Relaxed surfaces of Fe3Si (Pm-3n)

Miller indices refer to the conventional cell with roughly a = 4.5 Å. A slab's termination, or an adsorbate's site, needn't be the most stable one. Unless it was free, the lattice is the bulk crystal's, which may come from another functional.

A (211) slab with H added as an adsorbate (30 Fe, 1 H and 10 Si atoms, net moment 69.3 μB), relaxed in RPBE with the first 22 atoms held:
41
Lattice="6.4511 0 0 0 7.9009 0 0 0 22.5202" pbc="T T F"
Fe 2.121 3.52 5.997
Fe 4.33 7.47 5.997
Fe 1.752 0.501 6.224
Fe 4.699 4.451 6.224
Si 6.319 2.582 6.394
Si 0.132 6.533 6.394
Fe 3.857 2.081 6.814
Fe 2.594 6.032 6.814
Fe 5.593 0.707 7.734
Fe 0.858 4.657 7.734
Fe 1.568 1.943 8.095
Fe 4.883 5.894 8.095
Si 3.239 0.028 8.222
Si 3.212 3.978 8.222
Fe 5.652 3.337 8.658
Fe 0.799 7.287 8.658
Fe 4.032 1.987 9.542
Fe 2.419 5.937 9.542
Si 0 1.317 10.01
Fe 1.591 3.292 10.01
Si 0 5.267 10.01
Fe 4.86 7.243 10.01
Fe 2.421 0.649 10.492
Fe 4.036 4.603 10.477
Fe 5.651 3.245 11.369
Fe 0.804 7.198 11.371
Si 3.209 2.615 11.777
Si 3.231 6.573 11.804
Fe 4.886 0.694 11.918
Fe 1.572 4.633 11.927
Fe 0.853 1.918 12.292
Fe 5.593 5.874 12.283
Fe 3.85 4.519 13.208
Fe 2.599 0.567 13.271
Si 0.119 0.043 13.624
Si 6.32 3.994 13.621
Fe 4.692 2.145 13.784
Fe 1.733 6.063 13.796
Fe 2.127 3.092 14.036
Fe 4.336 6.973 14.017
H 3.14 1.69 14.612

A (211) slab with H added as an adsorbate (30 Fe, 1 H and 10 Si atoms, net moment 69.5 μB), relaxed in RPBE with the first 22 atoms held:
41
Lattice="6.4511 0 0 0 7.9009 0 0 0 22.5202" pbc="T T F"
Fe 2.121 3.52 5.997
Fe 4.33 7.47 5.997
Fe 1.752 0.501 6.224
Fe 4.699 4.451 6.224
Si 6.319 2.582 6.394
Si 0.132 6.533 6.394
Fe 3.857 2.081 6.814
Fe 2.594 6.032 6.814
Fe 5.593 0.707 7.734
Fe 0.858 4.657 7.734
Fe 1.568 1.943 8.095
Fe 4.883 5.894 8.095
Si 3.239 0.028 8.222
Si 3.212 3.978 8.222
Fe 5.652 3.337 8.658
Fe 0.799 7.287 8.658
Fe 4.032 1.987 9.542
Fe 2.419 5.937 9.542
Si 0 1.317 10.01
Fe 1.591 3.292 10.01
Si 0 5.267 10.01
Fe 4.86 7.243 10.01
Fe 2.422 0.642 10.476
Fe 4.03 4.597 10.49
Fe 5.654 3.248 11.355
Fe 0.792 7.199 11.358
Si 3.215 2.601 11.794
Si 3.248 6.547 11.807
Fe 4.88 0.698 11.924
Fe 1.59 4.65 11.909
Fe 0.851 1.93 12.293
Fe 5.596 5.877 12.298
Fe 2.578 0.532 13.197
Fe 3.869 4.499 13.274
Si 0.118 0.068 13.626
Si 6.362 3.987 13.586
Fe 4.704 2.12 13.83
Fe 1.71 6.085 13.785
Fe 2.119 3.058 14.02
Fe 4.325 7.032 14.033
H 3.723 3.373 14.696

A (211) slab with N added as an adsorbate (30 Fe, 1 N and 10 Si atoms, net moment 68.5 μB), relaxed in RPBE with the first 22 atoms held:
41
Lattice="6.4511 0 0 0 7.9009 0 0 0 22.5202" pbc="T T F"
Fe 2.121 3.52 5.997
Fe 4.33 7.47 5.997
Fe 1.752 0.501 6.224
Fe 4.699 4.451 6.224
Si 6.319 2.582 6.394
Si 0.132 6.533 6.394
Fe 3.857 2.081 6.814
Fe 2.594 6.032 6.814
Fe 5.593 0.707 7.734
Fe 0.858 4.657 7.734
Fe 1.568 1.943 8.095
Fe 4.883 5.894 8.095
Si 3.239 0.028 8.222
Si 3.212 3.978 8.222
Fe 5.652 3.337 8.658
Fe 0.799 7.287 8.658
Fe 4.032 1.987 9.542
Fe 2.419 5.937 9.542
Si 0 1.317 10.01
Fe 1.591 3.292 10.01
Si 0 5.267 10.01
Fe 4.86 7.243 10.01
Fe 2.412 0.657 10.474
Fe 4.035 4.605 10.488
Fe 5.654 3.249 11.366
Fe 0.788 7.201 11.364
Si 3.215 2.62 11.807
Si 3.24 6.585 11.778
Fe 4.867 0.693 11.92
Fe 1.596 4.668 11.903
Fe 0.854 1.916 12.311
Fe 5.592 5.873 12.289
Fe 2.581 0.569 13.209
Fe 3.934 4.463 13.308
Si 0.075 0.009 13.612
Si 6.379 3.976 13.587
Fe 4.751 2.096 13.791
Fe 1.726 6.074 13.816
Fe 2.147 3.048 14.045
Fe 4.252 6.932 14.053
N 3.24 5.51 14.658

A (211) slab (30 Fe and 10 Si atoms, net moment 69.5 μB), relaxed in RPBE with the first 22 atoms held:
40
Lattice="6.4511 0 0 0 7.9009 0 0 0 22.5202" pbc="T T F"
Fe 2.121 3.52 5.997
Fe 4.33 7.47 5.997
Fe 1.752 0.501 6.224
Fe 4.699 4.451 6.224
Si 6.319 2.582 6.394
Si 0.132 6.533 6.394
Fe 3.857 2.081 6.814
Fe 2.594 6.032 6.814
Fe 5.593 0.707 7.734
Fe 0.858 4.657 7.734
Fe 1.568 1.943 8.095
Fe 4.883 5.894 8.095
Si 3.239 0.028 8.222
Si 3.212 3.978 8.222
Fe 5.652 3.337 8.658
Fe 0.799 7.287 8.658
Fe 4.032 1.987 9.542
Fe 2.419 5.937 9.542
Si 0 1.317 10.01
Fe 1.591 3.292 10.01
Si 0 5.267 10.01
Fe 4.86 7.243 10.01
Fe 2.419 0.646 10.478
Fe 4.031 4.596 10.48
Fe 5.653 3.248 11.364
Fe 0.796 7.2 11.363
Si 3.211 2.606 11.799
Si 3.24 6.554 11.8
Fe 4.885 0.693 11.922
Fe 1.568 4.642 11.925
Fe 0.857 1.926 12.289
Fe 5.595 5.874 12.289
Fe 2.597 0.552 13.206
Fe 3.859 4.5 13.207
Si 0.131 0.048 13.626
Si 6.32 3.997 13.629
Fe 4.707 2.131 13.793
Fe 1.747 6.081 13.795
Fe 2.126 3.066 14.023
Fe 4.326 7.015 14.024
